Relaxed structures from a DFT study of interstitial Ta at the Lomer edge dislocation in Si (Fd-3m)

They can include metastable forms and reference structures, such as a clean host or a free molecule. Learned potentials proposed many of the starting structures, and made any amorphous part.

The defect in the dipole's cell (Si560Ta, charge +1), relaxed in r2SCAN:
561
Lattice="19.118 -19.3038 -1.9265 19.1181 19.3038 1.9234 0 0 15.3992" pbc="T T T"
Si 17.429 -15.806 0.017
Si 21.274 -15.813 0.014
Si 15.895 -11.681 -0.001
Si 19.631 -11.732 0.001
Si 23.471 -11.726 0
Si 12.13 -11.562 -0.002
Si 25.447 -10.37 -0.001
Si 10.197 -10.297 -0.001
Si 14.05 -10.295 -0.002
Si 17.782 -10.318 -0.001
Si 21.552 -10.341 -0.002
Si 8.273 -6.474 -0.001
Si 12.112 -6.474 -0.001
Si 15.82 -6.312 -0.001
Si 19.517 -6.197 -0.002
Si 23.371 -6.175 -0.002
Si 27.293 -6.071 -0.003
Si 31.162 -6.104 -0.003
Si 10.192 -5.239 -0.001
Si 6.49 -5.024 -0.001
Si 13.894 -5.024 -0.001
Si 33.214 -4.871 -0.002
Si 17.569 -4.815 -0.002
Si 21.377 -4.807 -0.002
Si 25.253 -4.747 -0.003
Si 29.229 -4.616 -0.003
Ta 33.78 -1.843 -0.003
Si 9.014 -1.247 -0.001
Si 11.392 -1.248 -0.001
Si 5.443 -0.764 0
Si 14.976 -0.764 -0.002
Si 1.605 -0.712 0
Si 18.843 -0.708 -0.002
Si 22.711 -0.666 -0.002
Si 31.559 -0.709 -0.003
Si 26.65 -0.545 -0.003
Si 36.281 -0.509 -0.003
Si 19.273 -17.168 0.051
Si 35.756 -1.84 1.84
Si 18.888 -18.557 1.938
Si 17.598 -14.464 1.94
Si 21.422 -14.464 1.942
Si 19.546 -13.091 1.932
Si 23.415 -13.118 1.931
Si 15.83 -12.991 1.925
Si 10.195 -9.016 1.924
Si 14.047 -9.012 1.924
Si 17.778 -8.984 1.925
Si 21.543 -8.955 1.925
Si 25.433 -8.943 1.927
Si 29.287 -8.949 1.931
Si 8.264 -7.75 1.924
Si 12.124 -7.748 1.924
Si 15.889 -7.623 1.924
Si 19.62 -7.561 1.924
Si 23.458 -7.571 1.925
Si 27.353 -7.501 1.931
Si 10.199 -3.994 1.924
Si 6.594 -3.724 1.925
Si 13.806 -3.724 1.924
Si 17.381 -3.46 1.923
Si 33.223 -3.46 1.91
Si 21.197 -3.438 1.923
Si 25.121 -3.352 1.924
Si 29.173 -3.191 1.941
Si 8.513 -2.477 1.924
Si 11.887 -2.479 1.925
Si 5.005 -2.094 1.925
Si 15.398 -2.097 1.923
Si 19.188 -2.052 1.924
Si 23.032 -2.02 1.924
Si 27 -1.901 1.926
Si 7.953 1.897 1.926
Si 12.452 1.894 1.924
Si 3.962 2.031 1.93
Si 16.45 2.022 1.924
Si 20.306 2.057 1.923
Si 24.103 2.102 1.924
Si 34.598 2.097 1.927
Si 27.621 2.487 1.929
Si 31.028 2.463 1.941
Si 10.201 3.111 1.925
Si 6.061 3.349 1.927
Si 14.345 3.343 1.924
Si 18.29 3.44 1.924
Si 22.115 3.464 1.924
Si 25.698 3.729 1.925
Si 32.961 3.696 1.908
Si 29.331 3.981 1.922
Si 8.253 7.477 1.925
Si 12.127 7.478 1.924
Si 16.035 7.571 1.924
Si 19.878 7.566 1.923
Si 23.612 7.626 1.923
Si 27.384 7.743 1.921
Si 10.187 8.916 1.924
Si 14.051 8.93 1.924
Si 17.952 8.959 1.924
Si 21.722 8.988 1.923
Si 25.459 9.008 1.922
Si 23.678 12.995 1.923
Si 16.092 13.134 1.924
Si 19.966 13.115 1.924
Si 18.096 14.504 1.924
Si 21.927 14.494 1.923
Si 31.338 -1.996 1.977
Si 17.393 -15.842 3.848
Si 12.131 -11.568 3.845
Si 10.199 -10.3 3.847
Si 14.048 -10.295 3.849
Si 17.78 -10.318 3.85
Si 8.275 -6.476 3.85
Si 12.114 -6.474 3.849
Si 15.822 -6.311 3.849
Si 19.521 -6.195 3.848
Si 23.381 -6.17 3.849
Si 10.194 -5.239 3.849
Si 6.493 -5.024 3.849
Si 13.896 -5.024 3.849
Si 17.571 -4.815 3.848
Si 21.383 -4.806 3.849
Si 9.008 -1.245 3.849
Si 11.389 -1.246 3.849
Si 14.975 -0.765 3.849
Si 18.843 -0.709 3.849
Si 22.712 -0.666 3.849
Si 31.933 -0.575 3.833
Si 35.944 -0.607 3.843
Si 12.843 0.545 3.849
Si 16.782 0.67 3.849
Si 20.651 0.713 3.848
Si 24.518 0.768 3.85
Si 34.091 0.761 3.831
Si 28.112 1.239 3.845
Si 14.219 4.74 3.849
Si 18.111 4.81 3.849
Si 21.927 4.82 3.849
Si 33.031 5.006 3.837
Si 29.32 5.232 3.845
Si 16.109 6.169 3.849
Si 19.974 6.199 3.849
Si 23.678 6.315 3.849
Si 27.397 6.467 3.846
Si 31.245 6.459 3.841
Si 21.722 10.324 3.848
Si 25.458 10.292 3.847
Si 14.046 10.364 3.849
Si 17.953 10.351 3.848
Si 16.026 11.731 3.848
Si 19.876 11.747 3.848
Si 23.614 11.681 3.847
Si 18.317 15.881 3.834
Si 22.138 15.85 3.847
Si 19.221 -17.225 3.86
Si 21.235 -15.85 3.853
Si 15.891 -11.68 3.85
Si 19.631 -11.731 3.855
Si 23.473 -11.723 3.854
Si 25.449 -10.369 3.854
Si 21.552 -10.34 3.852
Si 27.316 -6.061 3.86
Si 31.248 -6.047 3.851
Si 33.326 -4.757 3.885
Si 25.268 -4.744 3.851
Si 29.267 -4.61 3.872
Si 5.423 -0.762 3.851
Si 1.555 -0.701 3.852
Si 26.647 -0.545 3.852
Si 7.555 0.546 3.85
Si 3.618 0.674 3.851
Si 30.494 1.229 3.853
Si 10.198 4.571 3.851
Si 6.178 4.744 3.853
Si 25.607 5.027 3.85
Si 8.237 6.034 3.852
Si 12.157 6.033 3.85
Si 12.099 11.791 3.864
Si 20.332 17.259 3.851
Si 18.862 -18.581 5.773
Si 17.578 -14.486 5.773
Si 21.406 -14.481 5.773
Si 19.532 -13.106 5.773
Si 23.404 -13.129 5.773
Si 15.825 -12.994 5.773
Si 10.198 -9.021 5.774
Si 14.047 -9.01 5.774
Si 17.778 -8.982 5.774
Si 21.547 -8.949 5.773
Si 25.44 -8.938 5.777
Si 29.304 -8.932 5.775
Si 8.266 -7.753 5.774
Si 12.124 -7.748 5.774
Si 15.889 -7.623 5.774
Si 19.621 -7.56 5.773
Si 23.464 -7.568 5.774
Si 27.362 -7.496 5.782
Si 10.195 -3.994 5.774
Si 6.587 -3.723 5.774
Si 13.805 -3.723 5.774
Si 17.385 -3.459 5.773
Si 21.207 -3.436 5.773
Si 25.15 -3.343 5.774
Si 33.469 -3.318 5.778
Si 29.293 -3.117 5.774
Si 8.508 -2.478 5.773
Si 11.884 -2.479 5.774
Si 4.992 -2.097 5.774
Si 15.399 -2.098 5.773
Si 19.193 -2.052 5.773
Si 23.046 -2.019 5.773
Si 35.586 -2.001 5.755
Si 27.043 -1.896 5.774
Si 31.555 -1.9 5.775
Si 7.946 1.896 5.775
Si 12.451 1.894 5.774
Si 3.948 2.026 5.776
Si 16.45 2.022 5.774
Si 20.305 2.057 5.773
Si 24.099 2.102 5.774
Si 34.52 2.092 5.765
Si 27.621 2.476 5.771
Si 31.006 2.469 5.773
Si 10.198 3.109 5.775
Si 6.052 3.344 5.775
Si 14.344 3.343 5.774
Si 18.289 3.44 5.774
Si 22.113 3.465 5.774
Si 25.699 3.722 5.772
Si 32.927 3.717 5.769
Si 29.316 3.984 5.769
Si 8.253 7.477 5.779
Si 12.129 7.48 5.776
Si 16.036 7.572 5.774
Si 19.878 7.568 5.773
Si 23.612 7.627 5.774
Si 27.384 7.742 5.772
Si 10.186 8.914 5.782
Si 14.054 8.933 5.776
Si 17.952 8.961 5.774
Si 21.722 8.989 5.773
Si 25.46 9.007 5.772
Si 23.682 12.994 5.772
Si 16.116 13.14 5.765
Si 19.973 13.122 5.767
Si 18.108 14.515 5.765
Si 21.932 14.493 5.771
Si 19.22 -17.226 7.687
Si 21.234 -15.851 7.692
Si 17.393 -15.842 7.698
Si 15.891 -11.68 7.697
Si 19.631 -11.731 7.691
Si 23.472 -11.725 7.692
Si 12.131 -11.568 7.702
Si 25.448 -10.372 7.695
Si 10.199 -10.3 7.701
Si 14.048 -10.295 7.698
Si 17.78 -10.318 7.697
Si 21.552 -10.341 7.694
Si 8.276 -6.476 7.698
Si 12.114 -6.473 7.699
Si 15.823 -6.311 7.698
Si 19.524 -6.194 7.698
Si 23.388 -6.166 7.698
Si 27.338 -6.04 7.697
Si 31.269 -6.031 7.697
Si 10.194 -5.239 7.699
Si 6.493 -5.025 7.698
Si 13.896 -5.024 7.698
Si 17.573 -4.815 7.698
Si 21.388 -4.806 7.698
Si 25.279 -4.741 7.697
Si 33.338 -4.735 7.697
Si 29.3 -4.578 7.697
Si 9.006 -1.246 7.698
Si 11.387 -1.246 7.699
Si 5.417 -0.764 7.699
Si 14.976 -0.765 7.698
Si 1.546 -0.705 7.699
Si 18.845 -0.709 7.698
Si 22.715 -0.666 7.698
Si 35.913 -0.655 7.696
Si 26.656 -0.544 7.697
Si 31.959 -0.544 7.697
Si 7.551 0.545 7.699
Si 12.843 0.544 7.699
Si 3.611 0.67 7.699
Si 16.782 0.669 7.698
Si 20.653 0.713 7.698
Si 24.522 0.767 7.698
Si 34.097 0.765 7.696
Si 28.117 1.242 7.697
Si 30.499 1.241 7.697
Si 10.197 4.57 7.699
Si 6.173 4.741 7.7
Si 14.22 4.74 7.699
Si 18.111 4.811 7.698
Si 21.925 4.821 7.698
Si 25.607 5.024 7.698
Si 33.019 5.018 7.697
Si 29.316 5.229 7.697
Si 8.234 6.03 7.701
Si 12.157 6.033 7.7
Si 16.109 6.17 7.699
Si 19.973 6.201 7.699
Si 23.679 6.313 7.698
Si 27.395 6.466 7.697
Si 31.235 6.466 7.697
Si 21.721 10.328 7.696
Si 25.459 10.291 7.697
Si 14.055 10.371 7.698
Si 17.954 10.356 7.696
Si 16.032 11.74 7.698
Si 23.615 11.681 7.697
Si 12.124 11.814 7.705
Si 19.876 11.753 7.695
Si 22.123 15.847 7.698
Si 18.296 15.875 7.696
Si 20.315 17.256 7.697
Si 18.887 -18.558 9.608
Si 17.598 -14.465 9.606
Si 21.42 -14.466 9.604
Si 19.546 -13.092 9.614
Si 23.414 -13.12 9.614
Si 15.83 -12.992 9.621
Si 10.196 -9.016 9.624
Si 14.048 -9.012 9.623
Si 17.779 -8.984 9.622
Si 21.545 -8.954 9.62
Si 25.438 -8.942 9.616
Si 29.303 -8.933 9.619
Si 8.264 -7.75 9.624
Si 12.125 -7.748 9.623
Si 15.89 -7.623 9.623
Si 19.622 -7.561 9.621
Si 23.462 -7.571 9.619
Si 27.36 -7.498 9.612
Si 10.195 -3.993 9.623
Si 6.587 -3.723 9.623
Si 13.805 -3.723 9.623
Si 17.385 -3.459 9.622
Si 21.207 -3.436 9.622
Si 25.15 -3.343 9.621
Si 33.468 -3.318 9.616
Si 29.293 -3.117 9.62
Si 8.507 -2.478 9.623
Si 11.884 -2.479 9.623
Si 4.992 -2.097 9.624
Si 15.399 -2.098 9.623
Si 19.193 -2.052 9.623
Si 23.046 -2.019 9.622
Si 35.586 -2.001 9.638
Si 27.043 -1.896 9.62
Si 31.555 -1.9 9.619
Si 7.946 1.895 9.622
Si 12.451 1.894 9.623
Si 3.947 2.025 9.622
Si 16.45 2.022 9.623
Si 20.305 2.057 9.622
Si 24.099 2.102 9.622
Si 34.52 2.092 9.628
Si 27.621 2.476 9.623
Si 31.006 2.469 9.622
Si 10.199 3.108 9.623
Si 6.051 3.342 9.622
Si 14.345 3.342 9.623
Si 18.289 3.44 9.623
Si 22.113 3.465 9.623
Si 25.699 3.722 9.623
Si 32.927 3.717 9.624
Si 29.315 3.984 9.625
Si 8.257 7.481 9.622
Si 12.132 7.482 9.623
Si 16.038 7.574 9.624
Si 19.877 7.57 9.623
Si 23.61 7.629 9.621
Si 27.384 7.742 9.623
Si 10.193 8.921 9.623
Si 14.056 8.935 9.623
Si 17.953 8.966 9.624
Si 21.72 8.993 9.622
Si 25.46 9.007 9.623
Si 23.683 12.994 9.622
Si 16.112 13.144 9.624
Si 19.976 13.116 9.623
Si 18.113 14.506 9.623
Si 21.932 14.49 9.623
Si 19.273 -17.169 11.496
Si 17.429 -15.807 11.529
Si 21.273 -15.814 11.531
Si 15.895 -11.681 11.547
Si 19.631 -11.733 11.544
Si 23.471 -11.727 11.543
Si 12.13 -11.562 11.549
Si 25.447 -10.372 11.542
Si 10.197 -10.297 11.549
Si 14.05 -10.295 11.548
Si 17.782 -10.318 11.547
Si 21.552 -10.342 11.545
Si 8.274 -6.475 11.549
Si 12.114 -6.473 11.548
Si 15.822 -6.312 11.547
Si 19.521 -6.196 11.546
Si 23.38 -6.171 11.544
Si 27.315 -6.062 11.534
Si 31.247 -6.047 11.543
Si 10.194 -5.239 11.548
Si 6.493 -5.024 11.548
Si 13.896 -5.024 11.548
Si 17.572 -4.815 11.547
Si 21.383 -4.807 11.546
Si 33.326 -4.757 11.51
Si 25.268 -4.745 11.542
Si 29.266 -4.611 11.522
Si 9.008 -1.245 11.547
Si 11.389 -1.246 11.548
Si 5.422 -0.763 11.547
Si 14.976 -0.765 11.547
Si 1.555 -0.702 11.546
Si 18.843 -0.709 11.547
Si 22.712 -0.666 11.546
Si 26.647 -0.545 11.542
Si 7.555 0.546 11.547
Si 12.843 0.544 11.548
Si 3.618 0.674 11.548
Si 16.782 0.669 11.547
Si 20.651 0.713 11.547
Si 24.518 0.768 11.546
Si 28.112 1.239 11.549
Si 30.494 1.229 11.542
Si 10.198 4.57 11.547
Si 6.177 4.743 11.544
Si 14.22 4.74 11.548
Si 18.112 4.811 11.548
Si 21.926 4.821 11.548
Si 25.606 5.028 11.545
Si 29.32 5.232 11.549
Si 8.236 6.032 11.545
Si 12.159 6.033 11.547
Si 16.11 6.17 11.548
Si 19.974 6.201 11.548
Si 23.678 6.316 11.546
Si 27.397 6.467 11.549
Si 21.721 10.327 11.549
Si 25.458 10.292 11.548
Si 14.054 10.37 11.549
Si 16.032 11.74 11.549
Si 23.615 11.682 11.548
Si 12.123 11.814 11.542
Si 22.122 15.847 11.548
Si 20.315 17.256 11.548
Si 31.932 -0.575 11.561
Si 35.943 -0.608 11.55
Si 34.091 0.761 11.563
Si 33.031 5.006 11.557
Si 31.245 6.459 11.552
Si 17.954 10.356 11.551
Si 19.876 11.753 11.551
Si 18.296 15.875 11.55
Si 31.337 -1.996 13.416
Si 19.085 -18.412 13.473
Si 17.597 -14.474 13.472
Si 21.417 -14.468 13.472
Si 19.543 -13.093 13.472
Si 23.413 -13.12 13.471
Si 15.833 -12.993 13.473
Si 10.196 -9.016 13.473
Si 14.048 -9.011 13.473
Si 17.778 -8.984 13.472
Si 21.543 -8.955 13.471
Si 25.433 -8.944 13.469
Si 29.287 -8.95 13.463
Si 8.263 -7.749 13.474
Si 12.125 -7.748 13.473
Si 15.89 -7.623 13.473
Si 19.62 -7.562 13.472
Si 23.458 -7.571 13.47
Si 27.353 -7.502 13.464
Si 10.199 -3.994 13.473
Si 6.593 -3.723 13.474
Si 13.806 -3.724 13.472
Si 17.381 -3.46 13.472
Si 33.222 -3.46 13.485
Si 21.197 -3.439 13.472
Si 25.12 -3.352 13.47
Si 29.172 -3.191 13.453
Si 8.513 -2.478 13.473
Si 11.887 -2.48 13.473
Si 5.005 -2.093 13.474
Si 15.399 -2.097 13.472
Si 19.188 -2.052 13.472
Si 23.032 -2.02 13.471
Si 26.999 -1.901 13.468
Si 7.953 1.897 13.471
Si 12.452 1.894 13.473
Si 3.962 2.031 13.468
Si 16.451 2.022 13.473
Si 20.306 2.057 13.472
Si 24.103 2.102 13.472
Si 34.597 2.097 13.466
Si 27.621 2.487 13.465
Si 31.028 2.464 13.453
Si 10.202 3.11 13.472
Si 6.061 3.348 13.47
Si 14.345 3.343 13.473
Si 18.29 3.44 13.473
Si 22.115 3.464 13.473
Si 25.698 3.729 13.469
Si 32.961 3.696 13.486
Si 29.331 3.981 13.472
Si 8.252 7.476 13.469
Si 12.129 7.479 13.472
Si 16.036 7.571 13.473
Si 19.878 7.567 13.473
Si 23.611 7.627 13.472
Si 27.384 7.743 13.473
Si 10.185 8.914 13.465
Si 14.054 8.932 13.471
Si 17.952 8.961 13.473
Si 21.722 8.989 13.473
Si 25.459 9.008 13.473
Si 23.682 12.995 13.473
Si 16.116 13.14 13.482
Si 19.973 13.122 13.479
Si 18.108 14.515 13.481
Si 21.932 14.494 13.475
Si 35.755 -1.84 13.553
Si 7.567 0.549 15.398
Si 12.844 0.545 15.398
Si 3.647 0.683 15.399
Si 16.782 0.67 15.398
Si 20.651 0.714 15.397
Si 24.519 0.768 15.397
Si 34.319 0.78 15.396
Si 28.092 1.261 15.396
Si 30.472 1.294 15.397
Si 10.197 4.57 15.398
Si 6.177 4.743 15.398
Si 14.219 4.74 15.398
Si 18.112 4.81 15.398
Si 21.927 4.82 15.398
Si 25.608 5.026 15.397
Si 33.026 5.017 15.397
Si 29.321 5.229 15.397
Si 8.236 6.033 15.397
Si 12.157 6.033 15.397
Si 16.109 6.169 15.398
Si 19.974 6.199 15.398
Si 23.679 6.314 15.397
Si 27.398 6.465 15.397
Si 31.241 6.466 15.396
Si 21.721 10.325 15.398
Si 25.457 10.293 15.397
Si 14.045 10.364 15.398
Si 17.953 10.351 15.399
Si 16.026 11.731 15.399
Si 19.876 11.747 15.398
Si 23.613 11.682 15.398
Si 12.099 11.791 15.383
Si 18.316 15.881 15.413
Si 22.138 15.85 15.399
Si 20.331 17.259 15.395
